Relaxed surfaces of LaNiBi2 (P4/nmm)

Miller indices refer to the conventional cell with roughly a = 4.6 Å, c = 10.2 Å. A slab's termination, or an adsorbate's site, needn't be the most stable one. Unless it was free, the lattice is the bulk crystal's, which may come from another functional.

A (111) slab (32 Bi, 16 La and 16 Ni atoms), relaxed in r2SCAN with the first 28 atoms held:
64
Lattice="11.0177 0 0 -3.8178 12.3967 0 0 0 27.9808" pbc="T T F"
La 5.563 1.713 11.732
La 3.654 7.912 11.732
Bi 5.528 5.096 12.043
Bi 3.619 11.294 12.043
Bi 2.168 2.364 12.448
Bi 1.214 5.463 12.448
Bi 0.259 8.563 12.448
Bi -0.695 11.662 12.448
Bi 8.872 2.732 12.852
Bi 6.963 8.931 12.852
La 8.837 6.115 13.164
La 6.928 12.313 13.164
Ni 7.677 0.668 13.99
Ni 6.723 3.767 13.99
Ni 5.768 6.866 13.99
Ni 4.814 9.965 13.99
La 3.654 4.518 14.817
La 1.745 10.717 14.817
Bi 5.528 1.702 15.128
Bi 3.619 7.901 15.128
Bi 1.214 2.07 15.533
Bi 0.259 5.17 15.533
Bi -0.695 8.269 15.533
Bi -1.65 11.368 15.533
Bi 6.963 5.537 15.938
Bi 5.054 11.736 15.938
La 8.837 2.721 16.249
La 6.928 8.92 16.249
Bi 7.302 2.441 8.711
Bi 5.548 8.28 8.691
La 3.532 11.247 8.66
Ni 9.083 0.67 8.798
La 5.457 5.072 8.83
Ni 5.995 10.748 8.812
Bi 3.046 2.728 9.337
Bi 2.119 5.662 9.401
Bi 0.196 11.879 9.408
Bi 1.08 8.864 9.45
Bi 0.335 0.113 9.757
Bi 8.697 6.077 9.77
La -0.335 3.33 10.072
La -2.259 9.45 10.062
Ni 7.683 3.919 10.844
Ni 8.209 1.151 10.947
Ni 6.634 7.276 10.856
Ni 5.5 9.832 10.95
Ni 6.191 3.283 17.034
Ni 5.082 6.999 17.031
Ni 6.717 0.516 17.137
Ni 3.948 9.555 17.125
La 3.717 1.105 17.909
La 1.823 7.381 17.919
Bi 3.047 4.321 18.223
Bi 1.885 10.754 18.211
Bi -1.515 7.967 18.53
Bi 0.336 1.706 18.644
Bi -0.632 4.952 18.573
Bi -2.555 11.169 18.58
Ni 5.317 3.765 19.183
Ni 4.587 6.083 19.169
La 5.125 11.759 19.151
Bi 7.098 1.994 19.27
La 7.05 5.585 19.321
Bi 5.034 8.551 19.29

A (101) slab (12 Bi, 6 La and 6 Ni atoms), relaxed in r2SCAN with the first 8 atoms held:
24
Lattice="4.586 0 0 0 11.0177 0 0 0 27.1584" pbc="T T F"
Bi 1.147 5.528 11.99
Bi 1.147 1.214 12.537
Ni 3.44 6.723 12.537
La 1.147 8.837 13.505
La 3.44 3.654 13.654
Bi 3.44 0.259 14.622
Ni 1.147 5.768 14.622
Bi 3.44 6.963 15.169
Bi 1.147 7.692 7.654
Bi 1.147 2.944 8.285
Ni 3.44 8.298 8.706
La 1.147 10.649 9.364
La 3.44 5.628 9.474
Bi 3.44 2.24 10.226
Ni 1.147 7.757 10.326
Bi 3.44 8.945 11.15
Bi 1.147 3.546 16.009
Ni 3.44 4.733 16.833
Bi 1.147 10.251 16.933
La 1.147 6.862 17.684
La 3.44 1.841 17.794
Ni 1.147 4.193 18.453
Bi 3.44 9.547 18.873
Bi 3.44 4.799 19.504

A (001) slab (8 Bi, 4 La and 4 Ni atoms), relaxed in r2SCAN with the first 7 atoms held:
16
Lattice="4.586 0 0 0 4.586 0 0 0 32.9919" pbc="T T F"
La 3.44 3.44 12.47
Bi 3.44 1.147 15.154
Bi 1.147 3.44 15.154
La 1.147 1.147 17.838
Bi 3.44 3.44 18.849
Ni 3.44 1.147 20.163
Ni 1.147 3.44 20.163
La 1.147 1.147 8.223
Bi 3.44 3.44 8.733
Ni 3.44 1.147 10.12
Ni 1.147 3.44 10.12
Bi 1.147 1.147 11.583
Bi 1.147 1.147 21.486
La 3.44 3.44 22.496
Bi 3.44 1.147 25.194
Bi 1.147 3.44 25.194

A (113) slab (40 Bi, 20 La and 20 Ni atoms), relaxed in r2SCAN with the first 28 atoms held:
80
Lattice="6.4856 0 0 0 27.9285 0 0 0 27.2719" pbc="T T F"
Bi 3.243 2.855 11.557
Bi 0 16.82 11.557
La 0 7.725 11.766
La 3.243 21.689 11.766
Bi 1.621 10.78 12.473
Bi 4.864 10.78 12.473
Bi 1.621 24.744 12.473
Bi 4.864 24.744 12.473
La 0 13.835 13.179
La 3.243 27.799 13.179
Bi 0 4.741 13.388
Bi 3.243 18.705 13.388
Ni 1.621 2.668 13.636
Ni 4.864 2.668 13.636
Ni 1.621 16.633 13.636
Ni 4.864 16.633 13.636
Bi 0 0.596 13.884
Bi 3.243 14.561 13.884
La 3.243 5.466 14.093
La 0 19.43 14.093
Bi 1.621 8.521 14.799
Bi 4.864 8.521 14.799
Bi 1.621 22.485 14.799
Bi 4.864 22.485 14.799
La 3.243 11.576 15.506
La 0 25.54 15.506
Bi 3.243 2.481 15.714
Bi 0 16.446 15.714
Bi 1.552 1.3 7.883
Bi 4.934 1.3 7.883
Bi 3.243 22.865 8.414
Bi 0 8.973 8.465
La 3.243 4.366 8.676
Bi 0 4.769 8.711
La 0 18.865 8.737
Bi 3.243 18.594 8.835
Ni 1.259 6.942 9.437
Ni 5.226 6.942 9.437
Ni 1.974 20.835 9.434
Ni 4.511 20.835 9.434
La 0 23.76 9.528
La 3.243 9.778 9.556
Bi 1.647 26.962 9.955
Bi 4.839 26.962 9.955
Bi 1.697 12.87 10.103
Bi 4.789 12.87 10.103
La 0 2.035 10.912
La 3.243 15.987 11.006
Ni 1.335 4.864 11.063
Ni 5.15 4.864 11.063
Bi 3.243 6.789 11.076
Ni 1.834 18.878 11.094
Ni 4.652 18.878 11.094
Bi 0 20.927 11.203
Bi 0 12.339 16.069
Ni 1.335 0.472 16.209
Ni 5.15 0.472 16.209
Ni 1.834 14.388 16.178
Ni 4.652 14.388 16.178
Bi 3.243 26.477 16.196
La 3.243 17.279 16.266
La 0 3.302 16.36
Bi 1.697 20.395 17.169
Bi 4.789 20.395 17.169
Bi 1.647 6.303 17.317
Bi 4.839 6.303 17.317
La 0 9.505 17.744
La 3.243 23.487 17.716
Ni 1.974 12.43 17.838
Ni 4.511 12.43 17.838
Ni 1.259 26.324 17.835
Ni 5.226 26.324 17.835
Bi 3.243 14.671 18.437
La 0 14.4 18.535
Bi 0 0.568 18.561
La 3.243 0.971 18.596
Bi 0 24.293 18.807
Bi 3.243 10.4 18.858
Bi 1.552 4.037 19.389
Bi 4.934 4.037 19.389

A (107) slab (32 Bi, 16 La and 16 Ni atoms), relaxed in r2SCAN with the first 28 atoms held:
64
Lattice="4.586 0 0 0 33.629 0 0 0 29.4718" pbc="T T F"
La 3.44 28.259 12.431
Ni 3.44 1.89 12.602
Bi 1.147 18.704 12.602
Bi 1.147 30.75 12.714
Bi 3.44 4.47 13.173
Bi 3.44 16.515 13.285
Ni 1.147 33.33 13.285
La 1.147 6.96 13.455
La 3.44 23.882 13.797
Bi 1.147 14.326 13.968
Ni 3.44 31.141 13.968
Bi 1.147 26.372 14.08
Bi 3.44 0.092 14.539
Bi 3.44 12.138 14.651
Ni 1.147 28.952 14.651
La 1.147 2.582 14.821
La 3.44 19.504 15.164
Bi 1.147 9.949 15.334
Ni 3.44 26.763 15.334
Bi 1.147 21.994 15.446
Bi 3.44 29.343 15.905
Bi 3.44 7.76 16.017
Ni 1.147 24.574 16.017
La 1.147 31.834 16.187
La 3.44 15.126 16.53
Bi 1.147 5.571 16.7
Ni 3.44 22.385 16.7
Bi 1.147 17.616 16.812
Bi 3.44 0.576 8.038
Bi 1.147 32.226 8.221
La 3.44 8.244 8.608
Bi 1.147 10.833 8.733
Bi 3.44 29.627 9.276
Bi 1.147 27.637 9.633
Bi 1.147 6.103 9.773
La 3.44 3.512 9.889
Ni 3.44 10.327 9.969
Ni 1.147 8.813 10.542
Bi 3.44 25.133 10.568
Bi 1.147 23.136 11.049
La 3.44 32.651 11.087
Ni 3.44 6.146 11.169
Bi 1.147 1.603 11.353
Ni 1.147 4.367 11.768
Bi 3.44 20.726 11.888
Bi 3.44 8.797 12.033
La 1.147 11.305 12.11
La 1.147 27.342 17.226
Bi 3.44 24.97 17.39
Ni 1.147 20.285 17.46
Bi 3.44 3.162 17.675
Bi 1.147 1.132 17.882
La 3.44 10.765 17.869
Bi 1.147 13.264 17.949
Ni 3.44 17.66 18.274
La 1.147 22.886 18.621
Bi 3.44 20.45 18.789
Ni 1.147 15.959 18.852
Ni 3.44 13.198 19.443
Ni 1.147 11.715 20.008
La 1.147 18.396 20.046
Bi 3.44 15.88 20.265
Bi 3.44 11.176 21.25
La 1.147 13.754 21.393

A (107) slab (48 Bi, 24 La and 24 Ni atoms), relaxed in r2SCAN with the first 28 atoms held:
96
Lattice="4.586 0 0 0 33.629 0 0 0 34.9364" pbc="T T F"
La 3.44 19.504 15.164
Bi 1.147 9.949 15.334
Ni 3.44 26.763 15.334
Bi 1.147 21.994 15.446
Bi 3.44 29.343 15.905
Bi 3.44 7.76 16.017
Ni 1.147 24.574 16.017
La 1.147 31.834 16.187
La 3.44 15.126 16.53
Bi 1.147 5.571 16.7
Ni 3.44 22.385 16.7
Bi 1.147 17.616 16.812
Bi 3.44 24.966 17.271
Bi 3.44 3.382 17.383
Ni 1.147 20.196 17.383
La 1.147 27.456 17.553
La 3.44 10.748 17.896
Bi 1.147 1.193 18.066
Ni 3.44 18.008 18.066
Bi 1.147 13.238 18.178
Bi 3.44 20.588 18.637
Ni 1.147 15.819 18.749
Bi 3.44 32.633 18.749
La 1.147 23.078 18.92
La 3.44 6.37 19.262
Ni 3.44 13.63 19.432
Bi 1.147 30.444 19.432
Bi 1.147 8.861 19.544
Bi 3.44 0.747 7.98
Bi 1.147 32.381 8.178
La 3.44 8.331 8.604
Bi 1.147 10.914 8.759
Bi 3.44 29.771 9.292
Bi 1.147 27.764 9.62
La 3.44 3.669 9.824
Bi 1.147 6.219 9.752
Ni 3.44 10.373 10.002
Ni 1.147 8.894 10.552
Bi 3.44 25.294 10.663
Bi 1.147 23.27 11.034
La 3.44 32.8 10.999
Ni 3.44 6.127 11.22
Bi 1.147 1.817 11.254
Ni 1.147 4.527 11.781
Bi 3.44 8.802 12.05
Bi 3.44 20.898 12.023
La 1.147 11.323 12.137
Bi 1.147 18.832 12.369
La 3.44 28.332 12.408
Ni 3.44 1.724 12.621
Bi 1.147 30.993 12.621
Ni 1.147 0.062 13.148
Bi 3.44 4.357 13.181
Bi 3.44 16.544 13.304
La 1.147 6.914 13.448
Bi 1.147 14.453 13.821
La 3.44 23.929 13.806
Ni 3.44 30.963 13.924
Bi 1.147 26.484 14.086
Ni 1.147 29.209 14.526
Bi 3.44 33.591 14.512
Bi 3.44 12.159 14.668
La 1.147 2.592 14.832
Bi 3.44 16.233 20.012
Bi 3.44 28.14 20.127
Ni 1.147 11.492 20.174
La 1.147 18.725 20.296
La 3.44 2.031 20.69
Bi 1.147 4.544 20.838
Bi 1.147 26.011 20.764
Ni 3.44 9.088 20.977
La 1.147 14.303 21.434
Bi 3.44 11.823 21.476
Ni 1.147 7.224 21.599
Bi 3.44 23.681 21.658
La 3.44 31.29 21.992
Bi 1.147 21.647 22.129
Bi 1.147 0.152 22.193
Ni 3.44 4.565 22.313
La 1.147 9.78 22.749
Ni 1.147 2.876 22.906
Bi 3.44 7.308 22.959
Bi 3.44 19.193 23.19
Bi 1.147 17.18 23.321
La 3.44 26.843 23.313
Bi 1.147 29.354 23.369
Ni 3.44 0.075 23.677
La 1.147 5.286 24.13
Ni 1.147 32.071 24.232
Bi 3.44 2.813 24.328
Ni 3.44 29.258 24.873
Ni 1.147 27.8 25.435
La 1.147 0.793 25.494
Bi 3.44 31.929 25.682
Bi 3.44 27.255 26.686
La 1.147 29.834 26.824

A (112) slab (16 Bi, 8 La and 8 Ni atoms), relaxed in r2SCAN with the first 16 atoms held:
32
Lattice="6.4856 0 0 0 11.934 0 0 0 25.1006" pbc="T T F"
Bi 3.243 8.631 10.542
La 0 9.48 11.092
Bi 1.621 0.68 11.189
Bi 4.864 0.68 11.189
Ni 1.621 6.647 11.189
Ni 4.864 6.647 11.189
La 0 3.814 11.287
Bi 3.243 4.663 11.836
Bi 0 6.869 13.264
La 3.243 7.718 13.814
Ni 1.621 4.885 13.911
Ni 4.864 4.885 13.911
Bi 1.621 10.852 13.911
Bi 4.864 10.852 13.911
La 3.243 2.052 14.009
Bi 0 2.901 14.558
Bi 0 10.251 7.608
Bi 1.717 2.397 8.464
Bi 4.768 2.397 8.464
La 3.243 11.225 8.485
La 3.243 5.611 8.742
Ni 1.272 8.415 8.893
Ni 5.214 8.415 8.893
Bi 0 6.2 9.068
Bi 3.243 5.331 16.032
Ni 1.971 3.117 16.208
Ni 4.515 3.117 16.208
La 0 5.921 16.359
La 0 0.307 16.616
Bi 1.525 9.134 16.637
Bi 4.96 9.134 16.637
Bi 3.243 1.281 17.492

A (114) slab (24 Bi, 12 La and 12 Ni atoms), relaxed in r2SCAN with the first 18 atoms held:
48
Lattice="6.4856 0 0 0 16.3894 0 0 0 27.249" pbc="T T F"
La 3.243 3.695 11.5
La 0 12.109 11.784
Bi 1.621 6.619 12.633
Bi 4.864 6.619 12.633
Bi 3.243 12.727 12.585
Ni 1.621 14.813 12.633
Ni 4.864 14.813 12.633
Bi 3.243 0.51 12.682
La 0 1.128 13.483
La 3.243 9.542 13.766
Bi 1.621 4.052 14.616
Bi 4.864 4.052 14.616
Bi 0 10.16 14.567
Ni 1.621 12.247 14.616
Ni 4.864 12.247 14.616
Bi 0 14.333 14.664
La 3.243 14.951 15.465
La 0 6.976 15.749
Bi 3.243 1.126 8.139
La 0 1.5 8.054
Bi 3.243 5.395 8.357
Bi 1.53 11.785 8.709
Bi 4.956 11.785 8.709
Ni 1.958 3.247 9.066
Ni 4.528 3.247 9.066
La 0 6.119 9.589
La 3.243 14.631 9.922
Ni 1.86 1.077 10.437
Ni 4.626 1.077 10.437
Bi 1.647 9.242 10.431
Bi 4.839 9.242 10.431
Bi 0 15.431 10.561
Bi 0 3.073 10.867
Bi 3.243 7.598 16.382
Bi 3.243 11.629 16.688
Bi 1.596 1.428 16.818
Bi 4.89 1.428 16.818
Ni 1.383 9.594 16.812
Ni 5.103 9.594 16.812
La 0 12.429 17.327
La 3.243 4.551 17.66
Ni 1.285 7.424 18.183
Ni 5.2 7.424 18.183
Bi 1.713 15.275 18.54
Bi 4.773 15.275 18.54
Bi 0 5.276 18.892
Bi 0 9.544 19.11
La 3.243 9.17 19.195

A (113) slab (20 Bi, 10 La and 10 Ni atoms), relaxed in r2SCAN with the first 14 atoms held:
40
Lattice="6.4856 0 0 3.2428 13.9643 0 0 0 26.5653" pbc="T T F"
Bi 4.864 8.521 11.766
Bi 8.107 8.521 11.766
La 3.243 11.576 12.473
Bi 3.243 2.481 12.681
Ni 1.621 0.409 12.929
Ni 4.864 0.409 12.929
Bi 6.486 12.301 13.177
La 6.486 3.207 13.386
Bi 1.621 6.262 14.093
Bi 4.864 6.262 14.093
La 6.486 9.317 14.799
Bi 6.486 0.222 15.008
Ni 4.864 12.114 15.256
Ni 8.107 12.114 15.256
Bi 3.243 6.665 7.713
La 6.486 2.836 7.972
Bi 3.243 2.433 8.135
Ni 1.97 4.666 8.762
Ni 4.516 4.666 8.762
La 6.486 7.53 8.828
Bi 4.942 10.624 9.404
Bi 8.03 10.624 9.404
La 6.486 13.765 10.285
Ni 1.845 2.708 10.396
Ni 4.64 2.708 10.396
Bi 6.486 4.743 10.549
Bi 6.486 0.71 10.776
La 3.243 5.485 11.16
Bi 3.243 10.036 15.471
La 3.243 1.055 15.592
Bi 1.591 3.999 16.615
Bi 4.895 3.999 16.615
La 3.243 7.127 17.034
Ni 5.219 10.025 17.135
Ni 7.752 10.025 17.135
Bi 6.486 12.261 17.42
La 3.243 12.568 17.843
Bi 6.486 7.971 18.06
Bi 1.683 1.695 18.645
Bi 4.802 1.695 18.645

A (105) slab (24 Bi, 12 La and 12 Ni atoms), relaxed in r2SCAN with the first 20 atoms held:
48
Lattice="4.586 0 0 0 25.023 0 0 0 26.3273" pbc="T T F"
Bi 3.44 1.385 11.155
La 1.147 3.891 11.163
La 3.44 16.546 11.492
Bi 1.147 19.052 11.501
Bi 3.44 9.168 11.787
Ni 1.147 21.679 11.787
Bi 1.147 7.067 12.705
Ni 3.44 19.578 12.705
Bi 3.44 22.205 12.991
La 1.147 24.711 12.999
La 3.44 12.343 13.328
Bi 1.147 14.85 13.337
Bi 3.44 4.965 13.623
Ni 1.147 17.477 13.623
Bi 1.147 2.864 14.541
Ni 3.44 15.376 14.541
Bi 3.44 18.003 14.827
La 1.147 20.509 14.835
La 3.44 8.141 15.164
Bi 1.147 10.647 15.173
Bi 1.147 2.273 7.829
La 3.44 -0.002 8.11
Bi 3.44 17.636 8.272
Bi 1.147 15.671 8.664
Ni 1.147 4.645 8.771
Bi 3.44 5.811 8.838
Ni 3.44 3.143 8.868
Bi 1.147 23.035 9.525
La 1.147 7.954 9.561
La 3.44 20.684 9.866
Ni 1.147 0.582 9.976
Bi 3.44 13.353 9.975
Bi 1.147 11.37 10.617
Ni 3.44 23.79 10.748
Ni 1.147 13.265 15.579
Bi 3.44 0.662 15.711
Ni 3.44 11.45 16.352
Bi 1.147 23.702 16.352
La 1.147 16.371 16.461
La 3.44 4.078 16.766
Bi 3.44 14.019 16.802
Bi 1.147 6.221 17.489
Ni 1.147 8.889 17.46
Ni 3.44 7.387 17.556
Bi 3.44 21.384 17.663
Bi 1.147 19.419 18.055
La 1.147 12.034 18.218
Bi 3.44 9.759 18.498

A (117) slab (32 Bi, 16 La and 16 Ni atoms), relaxed in r2SCAN with the first 32 atoms held:
64
Lattice="6.4856 0 0 3.2428 24.812 0 0 0 28.2415" pbc="T T F"
Bi 6.486 6.059 11.641
Bi 4.864 14.967 11.748
Bi 8.107 14.967 11.748
Bi 6.486 23.876 11.855
La 6.486 20.501 12.239
Ni 1.621 1.078 12.403
Ni 4.864 1.078 12.403
La 3.243 6.467 12.566
Bi 3.243 3.092 12.95
Bi 1.621 12.001 13.057
Bi 4.864 12.001 13.057
Bi 3.243 20.909 13.164
La 3.243 17.534 13.549
Ni 4.864 22.923 13.712
Ni 8.107 22.923 13.712
La 6.486 3.5 13.875
Bi 6.486 0.125 14.259
Bi 1.621 9.034 14.366
Bi 4.864 9.034 14.366
Bi 6.486 17.943 14.474
La 6.486 14.568 14.858
Ni 4.864 19.956 15.021
Ni 8.107 19.956 15.021
La 3.243 0.533 15.184
Bi 6.486 21.97 15.568
Bi 1.621 6.067 15.676
Bi 4.864 6.067 15.676
Bi 3.243 14.976 15.783
La 3.243 11.601 16.167
Ni 4.864 16.99 16.33
Ni 8.107 16.99 16.33
La 3.243 22.379 16.494
Bi 4.761 23.848 7.936
Bi 8.211 23.848 7.936
Bi 3.243 4.769 8.65
La 6.486 5.047 8.622
Bi 4.922 21.038 9.019
Bi 8.049 21.038 9.019
La 3.243 1.561 9.754
Ni 1.99 6.644 10.028
Ni 4.496 6.644 10.028
Bi 3.243 8.92 9.957
Bi 4.767 17.815 10.42
Bi 8.205 17.815 10.42
Bi 6.486 2.184 10.53
Ni 1.874 4.212 10.88
Ni 4.611 4.212 10.88
La 3.243 23.513 11.017
La 6.486 9.34 11.297
Bi 1.535 3.132 16.919
Bi 4.951 3.132 16.919
Bi 6.486 12.005 16.916
Bi 3.243 19.093 16.994
La 6.486 8.753 17.449
La 6.486 19.161 17.526
Ni 1.885 13.842 17.894
Ni 4.6 13.842 17.894
Bi 6.486 15.861 18.297
Ni 1.944 11.389 18.632
Ni 4.541 11.389 18.632
Bi 3.243 9.146 18.804
La 3.243 16.251 18.81
La 6.486 12.819 20.033
Bi 3.243 13.127 20.126

A (216) slab (36 Bi, 18 La and 18 Ni atoms), relaxed in r2SCAN with the first 24 atoms held:
72
Lattice="10.2547 0 0 -4.1019 15.8678 0 0 0 26.646" pbc="T T F"
Bi 8.716 4.393 11.704
Ni 6.666 12.327 11.704
La 4.615 0.312 11.844
Bi -2.564 14.747 11.98
Bi -1.538 10.702 12.076
La 5.64 9.268 12.213
Bi 1.538 5.188 12.352
Ni -0.513 13.122 12.352
Bi 4.615 5.983 12.999
Ni 2.564 13.917 12.999
La 0.513 1.903 13.138
Bi 7.691 0.469 13.275
Bi 4.615 12.292 13.371
La 1.538 10.859 13.508
Bi 7.691 6.778 13.647
Ni 5.64 14.712 13.647
Bi 0.513 7.574 14.294
Ni -1.538 15.508 14.294
La 6.666 3.494 14.433
Bi 3.589 2.06 14.57
Bi 0.513 13.883 14.666
La -2.564 12.449 14.802
Ni 5.64 0.435 14.942
Bi 3.589 8.369 14.942
Bi 0.606 6.224 7.912
Bi -0.74 10.25 7.949
Bi -3.519 15.564 7.851
La 2.608 10.775 8.298
Bi 3.452 0.388 8.422
La 7.989 4.651 8.526
Ni -1.376 7.815 8.5
Bi 6.369 7.51 8.948
Ni 1.029 8.567 8.895
Bi 6.783 1.381 8.971
Bi 5.742 11.732 9.234
La -1.507 13.1 9.411
Bi -0.497 1.939 9.649
Ni 7.514 9.824 9.575
La 3.436 6.115 9.707
Ni 4.784 9.361 9.716
Ni 0.564 10.697 10.248
Bi 2.657 2.77 10.267
Bi 1.612 13.113 10.646
La 4.635 14.635 10.612
Bi 5.655 3.526 10.903
Ni 3.701 11.417 10.934
La -0.624 7.669 11.004
Bi 2.525 8.978 11.018
Bi -0.475 3.784 15.628
La 2.675 5.093 15.642
Ni 8.604 1.345 15.712
Bi 6.65 9.235 15.743
La 3.569 13.995 16.034
Bi -3.663 15.517 16
Ni 1.487 2.064 16.398
Bi -0.606 9.992 16.379
Ni 7.522 3.401 16.93
La -1.385 6.647 16.939
Bi 2.548 10.823 16.997
Ni 4.792 2.937 17.071
La -0.544 15.529 17.235
Bi 6.564 1.03 17.412
Bi 5.936 5.252 17.698
Bi 5.523 11.38 17.675
Ni 1.022 4.195 17.751
Ni 3.427 4.947 18.146
La 4.317 8.111 18.12
Bi -1.401 12.373 18.224
La 9.698 1.987 18.348
Bi 2.791 2.512 18.697
Bi 1.445 6.538 18.734
Bi 1.468 13.065 18.795

A (115) slab (28 Bi, 14 La and 14 Ni atoms), relaxed in r2SCAN with the first 24 atoms held:
56
Lattice="6.4856 0 0 3.2428 19.0592 0 0 0 29.5494" pbc="T T F"
Ni 4.864 16.049 12.355
Ni 8.107 16.049 12.355
Bi 6.486 18.119 12.62
La 6.486 10.688 12.933
Bi 1.621 5.14 13.207
Bi 4.864 5.14 13.207
La 3.243 18.65 13.481
Bi 3.243 11.22 13.794
Ni 4.864 13.29 14.059
Ni 8.107 13.29 14.059
Bi 3.243 15.36 14.325
La 3.243 7.93 14.638
Bi 1.621 2.381 14.911
Bi 4.864 2.381 14.911
La 6.486 15.891 15.185
Bi 6.486 8.461 15.498
Ni 4.864 10.531 15.764
Ni 8.107 10.531 15.764
Bi 6.486 12.601 16.029
La 6.486 5.171 16.342
Bi 4.864 18.681 16.616
Bi 8.107 18.681 16.616
La 3.243 13.133 16.889
Bi 3.243 5.702 17.203
Bi 3.242 0.306 8.087
La 6.485 0.629 8.139
Bi 3.243 4.383 8.831
Ni 1.95 2.208 9.363
Ni 4.535 2.208 9.363
La 6.486 16.438 9.788
La 6.486 4.925 10.131
Bi 3.243 16.886 10.254
Ni 5.125 18.933 10.387
Ni 7.846 18.932 10.387
Bi 6.485 1.808 11.122
Bi 1.545 7.785 11.436
Bi 4.94 7.786 11.439
La 3.243 13.717 11.466
La 3.243 2.316 11.884
Bi 6.486 13.905 11.998
Ni 1.36 7.623 17.686
Ni 5.125 7.62 17.686
Bi 3.243 9.686 17.68
La 3.243 2.482 17.99
Bi 4.943 16.027 18.327
Bi 8.03 16.042 18.33
La 6.484 10.368 18.477
Ni 1.255 5.256 18.805
Ni 5.23 5.253 18.805
Bi 6.487 3.036 19.198
Bi 6.484 7.239 19.976
La 3.242 7.513 20.108
Bi 4.817 13.05 20.15
Bi 8.16 13.017 20.158
Bi 4.933 10.404 21.574
Bi 8.025 10.376 21.582
